Relaxed structures from a DFT study of the gas-phase silylation YCl3 + Si2H6 → Y(SiH3)Cl2 + SiH3Cl

They can include metastable forms and fragments. Learned potentials proposed many of the starting structures.

A free molecule (2 Cl, 3 H, 1 Si and 1 Y atoms, singlet), relaxed in ωB97X-D3(BJ):
7
pbc="F F F"
Y 0.269 1.272 0.881
Cl 2.425 1.424 1.996
Cl -1.599 2.791 1.22
Si -0.194 -1.01 -0.775
H -1.11 -0.745 -1.93
H -0.837 -2.133 -0.018
H 1.046 -1.599 -1.372

The reactants' complex (3 Cl, 6 H, 2 Si and 1 Y atoms, singlet), relaxed in ωB97X-D3(BJ):
12
pbc="F F F"
Y 1.769 0.647 0.398
Cl 2.116 1.75 2.551
Cl 3.668 -0.758 -0.226
Cl 0.657 1.922 -1.392
Si -0.627 -1.159 -1.001
H 0.853 -1.233 -0.737
H -0.836 -0.757 -2.404
H -1.106 -2.54 -0.745
Si -1.521 0.305 0.581
H -2.207 1.482 0.015
H -0.374 0.779 1.432
H -2.39 -0.437 1.527
